Relaxed structures from a DFT study of an O vacancy in amorphous InGaZnO4 of low density (4.75 g/cm³)

They can include metastable forms and reference structures, such as a clean host or a free molecule. Learned potentials proposed many of the starting structures, and made any amorphous part.

A periodic cell (Ga24In24O95Zn24, charge +2), relaxed in HSE06:
167
Lattice="13.7357 0 0 0 13.7357 0 0 0 13.7357" pbc="T T T"
Ga 9.412 5.127 0.047
Ga 9.751 1.88 0.101
O 12.973 3.21 0.078
O 6.522 7.644 0.145
O 9.284 9.648 0.06
Ga 13.181 11.647 0.085
O 7.92 1.354 0.22
Zn 4.967 8.764 0.229
O 9.32 12.557 0.338
Ga 6.331 5.848 0.357
O 10.109 3.567 0.826
O 1.156 11.554 0.831
O 6.608 12.068 0.846
In 1.274 2.856 0.91
Zn 8.252 8.165 0.863
O 12.063 12.832 0.941
O 9.293 6.522 1.22
O 3.197 3.175 1.347
O 3.941 13.575 1.252
In 4.781 1.798 1.37
Ga 11.879 3.787 1.464
O 2.298 6.01 1.533
O 1.033 8.906 1.523
In 8.469 11.01 1.456
Zn 2.038 13.271 1.552
O 0.592 0.93 1.681
Zn 2.727 7.99 1.72
O 11.839 5.578 1.839
In 0.188 6.133 1.794
O 9.879 1.09 1.991
Zn 7.91 1.076 2.216
O 6.324 5.52 2.206
Ga 10.723 13.221 2.194
O 4.486 8.555 2.341
O 0.385 4.044 2.388
O 7.786 9.351 2.405
Zn 5.522 12.455 2.473
Zn 3.583 4.598 2.622
Ga 10.329 6.196 2.723
O 6.169 0.513 2.775
O 8.045 2.884 2.938
In 0.883 10.521 2.862
O 9.762 11.816 2.911
O 5.136 2.982 3.091
O 11.621 2.971 3.094
Ga 6.643 4.018 3.231
Zn 0.023 0.154 3.43
O 1.485 12.543 3.395
Ga 9.788 2.967 3.558
O 0.011 7.041 3.577
In 5.678 7.095 3.57
O 12.717 10.186 3.56
O 4.599 11.396 3.749
O 11.932 13.22 3.676
O 10.503 7.673 3.758
O 9.623 4.889 3.875
Zn 12.354 8.341 3.872
Zn 8.713 8.774 3.94
Ga 4.145 9.591 3.875
O 4.102 5.753 3.996
In 13.362 3.346 4.17
O 2.322 9.887 4.224
Zn 5.378 1.386 4.321
O 7.619 7.191 4.335
In 11.117 11.202 4.358
In 3.026 12.309 4.824
O 3.729 0.518 5.039
O 13.584 1.446 4.959
O 9.962 1.796 4.971
O 6.857 4.567 5.013
Ga 8.366 5.683 5.049
Zn 11.534 0.664 5.13
O 4.704 8.316 5.051
O 9.78 9.72 5.315
Ga 0.103 6.592 5.367
O 13.587 4.756 5.581
Zn 3.567 6.686 5.59
O 1.688 7.356 5.928
O 12.496 7.762 5.864
O 5.622 1.958 6.158
In 10.507 7.896 6.176
Zn 1.993 9.423 6.207
O 11.022 12.004 6.201
Ga 6.631 3.456 6.524
O 9.322 6.245 6.512
O 2.57 11.311 6.532
Ga 3.786 1.391 6.665
Zn 0.3 0.904 6.821
In 9.804 2.095 7.002
O 8.409 3.546 6.978
O 11.511 0.83 7.126
Zn 9.917 10.672 7.142
Zn 13.114 4.12 7.385
O 13.562 12.841 7.441
O 2.337 0.434 7.524
O 3.584 6.111 7.473
O 3.369 2.797 7.731
O 11.208 3.619 7.685
Ga 11.736 12.798 7.743
O 10.034 8.929 7.962
O 6.047 4.225 8.057
In 9.664 4.989 8.121
In 1.834 6.984 8.062
O 1.685 9.06 8.102
In 1.67 12.197 8.12
O 0.028 2.376 8.153
O 0.098 5.74 8.178
In 4.063 4.553 8.658
O 10.347 11.84 8.659
O 9.698 1.557 9.043
In 11.869 1.898 9.14
In 1.925 2.151 9.104
O 10.934 6.266 9.281
Ga 12.775 6.303 9.52
Ga 6.802 3.883 9.713
O 12.859 8.165 9.73
In 10.787 8.347 9.697
O 2.271 4.158 9.832
O 8.494 4.591 9.809
O 11.948 13.538 9.791
O 1.036 11.323 9.873
In 0.915 9.187 10.019
O 1.27 0.525 10.228
O 1.817 7.131 10.178
O 6.919 2.086 10.316
Ga 10.369 12.574 10.297
Ga 8.687 1.507 10.533
O 5.194 4.4 10.498
Zn 13.649 12.816 10.513
O 11.634 3.221 10.638
Ga 1.486 5.475 10.88
Zn 9.938 4.111 11.021
O 3.595 1.804 11.09
O 13.35 5.53 11.148
O 8.978 13.496 11.148
Zn 5.436 1.215 11.256
O 10.856 8.32 11.735
O 10.828 11.409 11.698
Ga 2.278 0.635 11.753
O 6.016 13.272 11.95
O 9.031 2.612 12.018
In 4.052 3.702 12.081
Zn 12.505 3.983 12.093
O 0.973 9.512 12.154
O 2.952 12.762 12.343
Zn 11.881 6.788 12.448
O 13.448 12.828 12.448
O 2.285 4.894 12.462
O 10.696 5.271 12.461
Ga 10.717 9.85 12.737
In 2.315 10.845 12.829
O 1.277 1.644 12.915
Zn 7.246 2.945 12.938
O 11.161 1.056 13.004
Zn 10.843 12.893 12.961
In 7.767 13.224 12.97
O 5.388 2.358 13.143
O 7.653 4.793 13.339
In 4.812 12.434 13.368
O 4.723 5.217 13.479
O 3.262 7.898 13.502
O 4.208 10.495 13.468
In 13.136 0.883 13.564
Ga 3.119 6.117 13.572
Ga 0.143 8.768 13.646
O 13.343 7.049 13.67
O 12.407 9.986 13.672

A periodic cell (Ga24In24O95Zn24, charge +2), relaxed in r2SCAN:
167
Lattice="13.7357 0 0 0 13.7357 0 0 0 13.7357" pbc="T T T"
Ga 9.712 1.912 0.121
Ga 9.202 5.197 0.143
Ga 13.09 11.516 0.09
O 3.052 2.649 0.189
O 9.298 9.676 0.22
O 7.883 1.385 0.294
O 13.009 3.455 0.262
O 8.99 12.601 0.297
Zn 3.241 9.148 0.351
Ga 6.139 5.949 0.531
O 6.582 7.711 0.463
O 1.049 11.475 0.833
O 9.996 3.62 0.855
Zn 8.431 8.12 0.916
O 11.96 12.785 0.864
In 1.23 3.06 0.955
O 6.23 11.316 0.996
In 4.624 1.729 1.094
Ga 11.741 3.949 1.427
O 1.771 5.419 1.395
O 9.243 6.472 1.446
Zn 5.991 9.291 1.448
Zn 2.056 13.191 1.366
O 0.632 0.904 1.518
O 0.712 8.732 1.537
In 8.412 11.061 1.536
O 4.098 13.436 1.466
In 0.055 6.663 1.733
O 11.859 5.685 1.949
O 9.944 1.13 2.025
O 4.182 9.026 1.979
Zn 7.919 0.922 2.273
O 6.227 5.347 2.304
Ga 10.811 13.272 2.268
O 7.713 9.353 2.515
Zn 5.503 12.244 2.65
In 0.832 10.442 2.764
O 5.231 2.509 2.889
Ga 10.334 6.157 2.911
O 9.785 11.866 2.891
O 8.074 2.737 3.023
O 11.75 3.003 3.018
O 1.334 3.394 3.035
Ga 6.566 3.745 3.15
Zn 2.582 4.828 3.145
O 6.635 13.656 3.179
O 1.517 12.509 3.296
Zn 0.142 0.157 3.366
Ga 9.882 2.813 3.484
O 12.705 10.13 3.643
O 12.049 13.143 3.642
O 13.656 6.859 3.741
Ga 3.912 9.455 3.755
O 10.477 7.679 3.893
O 4.523 11.216 3.901
O 9.708 4.736 3.961
In 5.739 6.534 3.984
Zn 12.401 8.308 4.016
Zn 8.611 8.642 4.054
In 13.434 3.235 4.239
O 3.89 5.504 4.206
Zn 5.505 1.028 4.271
O 2.154 9.807 4.267
In 11.093 11.149 4.359
O 7.706 6.972 4.509
O 4.627 8.114 4.771
In 2.962 12.265 4.813
O 10.105 1.701 4.949
O 6.667 4.526 4.913
O 13.548 1.292 5.004
O 3.788 0.422 5.061
Zn 11.562 0.443 5.187
Ga 8.445 5.363 5.215
O 9.696 9.778 5.348
Ga 13.726 6.511 5.569
Zn 3.388 6.724 5.603
O 13.541 4.665 5.665
O 1.584 7.383 5.98
O 12.457 7.791 5.991
O 5.738 1.839 6.094
In 10.441 7.905 6.212
Zn 1.734 9.496 6.213
O 11.118 12.087 6.194
Ga 6.601 3.398 6.46
O 2.344 11.353 6.53
O 8.457 3.705 6.625
O 9.355 6.212 6.605
Ga 3.935 1.362 6.652
Zn 0.006 0.953 6.904
In 9.87 2.196 6.921
Zn 9.935 10.719 7.137
O 11.575 0.855 7.191
O 3.389 2.889 7.512
Zn 13.204 4.113 7.495
O 3.643 6.259 7.487
O 2.804 0.392 7.826
O 11.243 3.643 7.769
Ga 11.749 12.816 7.833
O 13.613 12.932 7.775
O 6.101 4.175 8.025
O 10.007 8.981 7.978
O 0.001 5.886 8.072
In 1.834 7.045 8.086
O 1.542 9.14 8.113
O 0.064 2.384 8.237
In 9.683 5.005 8.229
In 1.842 12.325 8.243
In 4.086 4.594 8.572
O 10.35 11.852 8.679
O 9.647 1.661 8.956
In 2.089 2.142 9.04
In 11.828 1.976 9.216
O 10.903 6.253 9.41
O 2.243 4.255 9.594
Ga 12.762 6.296 9.563
Ga 6.746 3.865 9.749
In 10.732 8.363 9.725
O 8.514 4.407 9.836
O 12.803 8.148 9.86
O 11.844 13.609 9.877
In 0.878 9.192 10.052
O 1.25 11.467 10.065
O 1.329 0.558 10.247
O 1.815 7.194 10.17
O 6.831 2.04 10.272
Ga 10.296 12.598 10.333
Ga 8.636 1.63 10.449
Zn 13.609 13.034 10.42
O 5.163 4.45 10.497
Ga 1.535 5.491 10.778
O 11.656 3.141 10.856
O 3.516 1.99 10.989
O 13.431 5.323 11.002
O 8.864 13.584 11.034
Zn 10.033 4.142 11.162
Zn 5.308 1.264 11.265
O 10.59 8.36 11.746
O 10.66 11.468 11.762
Ga 2.129 1.084 11.853
O 8.984 2.619 12.034
Zn 13.116 3.616 11.98
O 0.779 9.745 12.043
O 5.773 13.286 12.1
In 4.038 3.797 12.199
In 1.802 11.556 12.188
O 2.223 4.887 12.356
O 13.565 12.712 12.425
O 0.69 2.062 12.509
O 10.328 5.484 12.493
Zn 11.612 6.847 12.525
Ga 10.672 9.861 12.781
O 2.696 13.354 12.836
In 7.658 13.405 12.775
O 11.091 1.032 13.03
O 5.493 2.393 12.994
Zn 7.272 3.027 12.965
O 3.544 10.647 12.951
Zn 10.643 12.879 13.075
O 2.263 7.768 13.29
Ga 0.417 8.629 13.428
O 7.448 4.872 13.464
O 13.197 7.067 13.465
In 4.639 12.257 13.494
In 13.082 0.819 13.565
O 4.5 5.462 13.604
O 12.316 9.908 13.636
Ga 2.751 6.08 13.68

A periodic cell (Ga24In24O95Zn24, charge +2), relaxed in HSE06:
167
Lattice="13.7357 0 0 0 13.7357 0 0 0 13.7357" pbc="T T T"
Ga 9.726 1.893 0.142
Ga 9.2 5.183 0.149
Ga 13.11 11.497 0.08
O 9.306 9.669 0.194
O 7.9 1.363 0.293
O 3.065 2.717 0.254
O 13.027 3.49 0.281
Zn 3.272 9.159 0.311
O 8.989 12.577 0.268
Ga 6.141 5.946 0.539
O 6.585 7.703 0.451
O 10.014 3.613 0.841
Zn 8.434 8.114 0.892
O 1.048 11.462 0.856
O 11.971 12.759 0.852
In 1.216 3.019 0.97
O 6.241 11.327 0.99
In 4.612 1.74 1.105
Ga 11.744 3.958 1.434
O 1.768 5.46 1.403
O 9.246 6.468 1.44
Zn 6.004 9.293 1.435
Zn 2.055 13.167 1.39
O 4.101 13.446 1.44
O 0.625 0.886 1.523
O 0.665 8.741 1.532
In 8.431 11.045 1.508
In 0.047 6.675 1.723
O 9.955 1.104 2.017
O 11.853 5.692 1.955
O 4.19 9.057 1.959
Zn 7.932 0.925 2.291
O 6.217 5.348 2.317
Ga 10.82 13.25 2.251
O 7.727 9.354 2.494
Zn 5.531 12.24 2.651
In 0.823 10.427 2.775
O 5.265 2.488 2.887
Ga 10.329 6.166 2.909
O 9.802 11.837 2.865
O 8.096 2.757 2.999
O 11.734 3.034 3.035
O 1.31 3.41 3.028
Zn 2.578 4.842 3.125
Ga 6.577 3.744 3.151
O 6.653 13.651 3.205
O 1.522 12.5 3.318
Zn 0.137 0.138 3.386
Ga 9.88 2.851 3.515
O 12.033 13.143 3.641
O 13.644 6.874 3.727
Ga 3.914 9.456 3.737
O 12.701 10.138 3.664
O 10.453 7.682 3.895
O 4.527 11.215 3.899
O 9.694 4.761 3.975
In 5.724 6.513 4
Zn 12.376 8.311 4.015
Zn 8.583 8.642 4.059
In 13.431 3.241 4.239
O 3.883 5.493 4.216
Zn 5.515 1.017 4.297
O 2.16 9.803 4.254
In 11.083 11.149 4.359
O 7.673 6.975 4.539
O 4.618 8.105 4.745
In 2.978 12.255 4.814
O 6.676 4.508 4.918
O 13.526 1.306 4.996
O 10.084 1.728 4.966
O 3.802 0.4 5.1
Zn 11.529 0.454 5.172
Ga 8.434 5.378 5.234
O 9.688 9.777 5.349
Ga 13.717 6.517 5.546
Zn 3.383 6.72 5.61
O 13.521 4.673 5.653
O 1.573 7.376 5.983
O 12.433 7.773 5.982
O 5.753 1.827 6.125
In 10.429 7.912 6.213
Zn 1.739 9.496 6.214
O 11.108 12.087 6.183
Ga 6.606 3.394 6.472
O 2.339 11.36 6.523
O 8.454 3.71 6.641
O 9.351 6.222 6.62
Ga 3.959 1.336 6.69
Zn 13.699 0.967 6.9
In 9.865 2.21 6.936
Zn 9.906 10.727 7.134
O 11.562 0.858 7.185
O 3.392 2.868 7.525
Zn 13.193 4.125 7.488
O 3.629 6.245 7.498
O 11.229 3.647 7.78
Ga 11.742 12.82 7.815
O 13.61 12.936 7.764
O 2.858 0.37 7.888
O 6.09 4.171 8.029
O 10.018 8.984 7.977
O 0.01 5.884 8.087
In 1.83 7.04 8.082
O 1.55 9.127 8.121
O 0.052 2.39 8.231
In 9.687 5.018 8.237
In 1.841 12.33 8.226
In 4.081 4.583 8.573
O 10.34 11.872 8.661
O 9.646 1.666 8.957
In 2.08 2.143 9.032
In 11.821 1.98 9.219
O 10.923 6.259 9.399
O 2.249 4.24 9.586
Ga 12.779 6.298 9.575
Ga 6.744 3.875 9.749
In 10.746 8.353 9.706
O 8.514 4.414 9.828
O 12.81 8.151 9.86
O 11.841 13.614 9.864
In 0.888 9.179 10.049
O 1.264 11.478 10.047
O 1.295 0.603 10.248
O 1.809 7.184 10.159
O 6.829 2.051 10.271
Ga 10.289 12.609 10.313
Ga 8.627 1.633 10.444
Zn 13.609 13.035 10.408
O 5.16 4.447 10.499
Ga 1.548 5.479 10.766
O 11.661 3.137 10.855
O 3.511 1.997 11.021
O 13.451 5.306 10.993
O 8.858 13.586 11.02
Zn 10.029 4.13 11.178
Zn 5.305 1.266 11.27
O 10.58 8.376 11.713
O 10.656 11.48 11.737
Ga 2.118 1.079 11.844
O 8.982 2.603 12.033
Zn 13.106 3.616 11.999
O 0.815 9.742 12.032
O 5.79 13.287 12.107
In 4.05 3.801 12.215
In 1.823 11.556 12.153
O 2.255 4.902 12.34
O 13.584 12.696 12.42
O 10.309 5.493 12.496
Zn 11.579 6.872 12.54
O 0.697 2.043 12.557
Ga 10.668 9.874 12.746
O 2.699 13.344 12.804
In 7.671 13.404 12.763
O 3.564 10.668 12.923
O 5.487 2.389 13.013
Zn 7.278 3.007 12.985
O 11.113 1.026 13.051
Zn 10.65 12.874 13.069
O 2.262 7.771 13.311
Ga 0.426 8.624 13.418
O 7.446 4.853 13.492
O 13.181 7.079 13.462
In 4.649 12.267 13.486
In 13.097 0.775 13.565
O 4.504 5.475 13.608
O 12.316 9.913 13.582
Ga 2.751 6.079 13.682

A periodic cell (Ga24In24O95Zn24, charge +2), relaxed in r2SCAN:
167
Lattice="13.7357 0 0 0 13.7357 0 0 0 13.7357" pbc="T T T"
O 7.921 1.314 0.08
O 13.11 3.155 0.059
Ga 9.439 5.089 0.06
Ga 3.231 5.939 0.139
O 9.218 9.651 0.13
O 12.261 10.003 0.067
O 6.67 7.601 0.159
Ga 13.057 11.646 0.213
O 3.671 7.642 0.316
O 9.114 12.524 0.337
Ga 6.385 5.818 0.377
Zn 2.799 9.328 0.63
O 10.193 3.513 0.772
O 6.397 11.935 0.824
Zn 8.394 8.088 0.925
O 11.937 12.916 0.907
In 4.734 1.633 1.01
In 1.356 3.151 1.048
Zn 5.307 8.546 0.979
O 0.98 11.584 0.987
O 2.051 5.182 1.325
O 9.306 6.43 1.295
O 3.888 13.411 1.295
O 0.674 0.994 1.549
Ga 11.988 3.734 1.476
O 1.08 8.891 1.473
In 8.288 10.967 1.5
Zn 1.994 13.196 1.563
O 11.847 5.531 1.832
In 0.222 6.146 1.772
Zn 7.805 0.976 2.042
O 9.78 1.066 1.985
O 4.303 9.781 1.985
O 6.492 5.665 2.243
Ga 10.643 13.213 2.246
O 5.097 3.113 2.517
O 0.144 3.963 2.488
O 7.722 9.219 2.47
Zn 5.267 12.402 2.477
O 6.031 0.521 2.587
O 7.976 2.758 2.849
Ga 10.345 6.056 2.778
In 0.865 10.492 2.882
O 9.672 11.783 2.902
O 11.597 2.786 3.029
Ga 6.695 4.006 2.951
Zn 13.734 0.188 3.348
Ga 9.765 2.706 3.384
O 12.659 10.133 3.492
O 1.427 12.595 3.469
O 0.024 7.039 3.553
O 11.919 13.15 3.634
Zn 3.727 4.011 3.781
O 9.648 4.671 3.845
O 10.507 7.567 3.782
Zn 12.328 8.301 3.827
Ga 4.06 9.818 3.808
Zn 5.254 1.605 3.949
In 5.877 6.803 3.94
Zn 8.714 8.638 3.978
O 4.082 5.74 4.149
O 4.49 11.66 4.076
In 13.192 3.288 4.28
In 11.06 11.125 4.327
O 3.289 2.29 4.361
O 2.251 10.026 4.397
O 7.79 7.017 4.62
O 4.671 8.335 4.699
O 6.7 4.54 4.795
O 13.475 1.364 4.947
O 9.907 1.596 4.877
Zn 11.543 0.543 5.145
In 2.74 12.301 5.102
Ga 8.487 5.336 5.165
Ga 0.086 6.584 5.337
O 9.769 9.657 5.331
Zn 3.455 6.875 5.545
O 13.62 4.751 5.6
O 5.519 1.925 5.828
O 12.522 7.784 5.837
O 1.636 7.405 5.925
Ga 3.568 1.83 6.143
In 10.523 7.832 6.163
O 11.074 11.917 6.194
O 2.486 0.331 6.303
Ga 6.569 3.376 6.29
Zn 1.786 9.467 6.335
O 8.407 3.651 6.541
O 9.495 6.109 6.525
Zn 0.503 0.823 6.699
O 2.51 11.233 6.841
In 9.739 2.073 6.856
O 11.445 0.757 7.115
Zn 10.063 10.581 7.203
Zn 13.221 4.045 7.385
O 3.565 6.152 7.402
O 13.631 12.814 7.406
O 11.246 3.536 7.523
O 3.284 2.745 7.675
Ga 11.821 12.75 7.697
O 6.032 4.009 7.9
O 10.129 8.842 8.004
O 0.116 2.286 8.078
In 9.771 4.907 8.137
In 1.758 6.934 8.061
O 1.338 8.97 8.136
O 0.049 5.673 8.224
In 1.614 12.165 8.405
In 4.074 4.548 8.538
O 10.549 11.785 8.716
O 9.604 1.644 8.911
In 11.825 1.906 8.986
In 1.968 2.198 9.214
O 10.934 6.101 9.433
O 1.578 0.181 9.6
Ga 6.809 3.765 9.584
O 2.302 4.226 9.737
O 8.515 4.425 9.703
Ga 12.777 6.07 9.677
In 10.825 8.225 9.773
O 11.976 13.678 9.89
O 12.864 7.912 10.003
O 1.258 11.125 10.143
O 1.954 7.133 10.172
In 0.906 9.017 10.179
O 6.873 1.987 10.251
Ga 10.47 12.583 10.337
O 5.269 4.446 10.355
Ga 8.671 1.48 10.453
O 11.723 3.265 10.501
Zn 13.731 13.64 10.701
O 3.518 1.945 10.93
Ga 1.621 5.511 10.905
Zn 10.051 4.147 10.999
O 8.97 13.478 11.093
Zn 5.337 1.119 11.157
O 13.525 5.297 11.211
O 10.78 8.318 11.815
O 10.803 11.438 11.777
O 0.57 1.639 11.872
O 9.073 2.621 11.907
Zn 13.01 3.488 11.85
O 5.801 13.163 11.946
In 4.185 3.78 12.001
Ga 2.367 1.206 12.203
In 1.718 11.449 12.154
O 0.867 9.49 12.252
O 2.525 5.012 12.394
O 10.53 5.39 12.386
Zn 11.819 6.74 12.543
O 13.603 12.714 12.49
O 2.793 13.221 12.496
Zn 7.285 2.933 12.787
Ga 10.641 9.858 12.783
O 11.149 1.036 12.916
O 5.484 2.275 12.883
In 7.597 13.144 12.886
O 3.419 10.573 13.018
Zn 10.655 12.913 13.02
In 4.561 12.202 13.337
O 7.676 4.704 13.408
In 13.111 0.899 13.59
O 4.826 5.002 13.645
Ga 9.736 1.9 13.695
O 2.892 2.272 13.73
O 13.281 7.063 13.693
Ga 0.009 8.812 13.703

A periodic cell (Ga24In24O95Zn24, charge +2), relaxed in HSE06:
167
Lattice="13.7357 0 0 0 13.7357 0 0 0 13.7357" pbc="T T T"
O 2.877 2.264 0.038
O 12.253 10.026 0.027
O 7.936 1.293 0.076
O 13.096 3.147 0.07
Ga 9.41 5.076 0.076
Ga 3.201 5.948 0.08
O 9.213 9.657 0.115
O 6.657 7.581 0.162
O 3.623 7.654 0.223
Ga 13.075 11.65 0.205
O 9.099 12.51 0.317
Ga 6.368 5.807 0.4
Zn 2.765 9.338 0.613
O 10.191 3.508 0.763
O 6.394 11.921 0.818
Zn 8.377 8.096 0.918
Zn 5.251 8.531 0.904
O 11.94 12.906 0.9
In 4.721 1.639 1.031
In 1.33 3.165 1.031
O 0.967 11.587 1.025
O 1.962 5.216 1.215
O 9.302 6.432 1.294
O 3.892 13.419 1.286
Ga 11.976 3.731 1.478
O 1.044 8.909 1.459
In 8.299 10.966 1.491
O 0.661 0.99 1.552
Zn 1.994 13.195 1.582
O 11.834 5.521 1.841
In 0.18 6.165 1.753
Zn 7.818 0.977 2.041
O 9.796 1.06 1.987
O 4.27 9.736 1.975
Ga 10.661 13.213 2.248
O 6.478 5.661 2.266
O 5.116 3.098 2.534
O 0.16 3.964 2.494
O 7.752 9.235 2.468
Zn 5.274 12.403 2.473
O 6.04 0.517 2.584
O 7.991 2.762 2.839
Ga 10.333 6.059 2.781
In 0.849 10.489 2.892
O 9.688 11.782 2.888
O 11.591 2.814 3.045
Ga 6.708 4.003 2.962
Zn 0.006 0.181 3.362
Ga 9.765 2.718 3.403
O 0.009 7.027 3.544
O 12.656 10.136 3.522
O 1.435 12.59 3.491
O 11.919 13.156 3.64
Zn 3.774 3.982 3.831
O 10.494 7.564 3.784
Zn 12.318 8.297 3.836
Ga 4.047 9.802 3.792
O 9.631 4.683 3.851
Zn 5.291 1.582 3.97
In 5.872 6.79 3.963
Zn 8.7 8.633 3.993
O 4.482 11.642 4.065
O 4.098 5.719 4.178
In 13.204 3.293 4.27
In 11.051 11.128 4.326
O 3.347 2.261 4.403
O 2.243 10.02 4.388
O 7.769 7.009 4.648
O 4.67 8.327 4.686
O 6.713 4.512 4.806
O 13.477 1.38 4.946
O 9.904 1.618 4.897
Zn 11.54 0.566 5.138
In 2.749 12.281 5.106
Ga 8.487 5.339 5.187
Ga 0.081 6.575 5.328
O 9.77 9.657 5.336
O 13.607 4.745 5.595
Zn 3.457 6.872 5.554
O 12.507 7.761 5.831
O 5.571 1.884 5.854
O 1.629 7.387 5.923
Ga 3.618 1.781 6.171
In 10.521 7.842 6.168
O 11.07 11.915 6.185
O 2.506 0.308 6.308
Ga 6.595 3.356 6.302
Zn 1.776 9.464 6.34
O 9.502 6.119 6.538
O 8.422 3.656 6.552
Zn 0.505 0.826 6.701
O 2.495 11.235 6.844
In 9.752 2.09 6.871
O 11.45 0.768 7.116
Zn 10.04 10.597 7.206
Zn 13.232 4.054 7.395
O 3.569 6.148 7.414
O 13.629 12.817 7.417
O 11.246 3.543 7.549
O 3.336 2.707 7.692
Ga 11.817 12.757 7.674
O 6.044 4.006 7.898
O 10.146 8.852 8.003
O 0.126 2.29 8.088
In 9.794 4.93 8.149
In 1.764 6.928 8.053
O 1.336 8.948 8.138
O 0.052 5.692 8.224
In 1.612 12.172 8.402
In 4.091 4.539 8.524
O 10.549 11.815 8.705
O 9.602 1.637 8.908
In 11.824 1.911 8.991
In 1.992 2.189 9.2
O 10.961 6.118 9.431
O 1.58 0.187 9.59
Ga 6.824 3.775 9.576
O 2.313 4.215 9.674
O 8.53 4.427 9.69
Ga 12.803 6.089 9.693
In 10.845 8.228 9.757
O 11.976 13.701 9.904
O 12.873 7.926 10.026
O 1.312 11.104 10.123
O 1.955 7.123 10.158
In 0.929 9.006 10.177
O 6.875 2.002 10.255
O 5.283 4.452 10.344
Ga 10.47 12.607 10.325
Ga 8.668 1.483 10.447
O 11.711 3.24 10.521
Zn 13.734 13.67 10.711
Ga 1.648 5.482 10.856
O 3.519 1.962 10.953
Zn 10.051 4.139 11.015
O 8.962 13.483 11.08
Zn 5.336 1.115 11.155
O 13.57 5.253 11.172
Zn 13.025 3.479 11.845
O 10.734 8.361 11.78
O 10.796 11.463 11.761
O 0.578 1.637 11.903
O 9.068 2.611 11.91
O 5.81 13.159 11.946
In 4.234 3.786 11.998
In 1.743 11.459 12.118
Ga 2.377 1.221 12.229
O 0.877 9.505 12.245
O 2.573 4.995 12.328
O 10.473 5.413 12.394
O 13.633 12.711 12.492
O 2.807 13.23 12.478
Zn 11.698 6.808 12.595
Zn 7.289 2.909 12.804
Ga 10.62 9.892 12.761
O 11.159 1.034 12.935
O 5.475 2.267 12.907
In 7.599 13.136 12.874
O 3.419 10.601 13.017
Zn 10.654 12.914 13.028
In 4.564 12.216 13.334
O 7.651 4.679 13.448
In 13.115 0.891 13.601
Ga 9.742 1.892 13.698
O 4.805 5.01 13.661
O 13.2 7.1 13.7
Ga 13.726 8.829 13.68
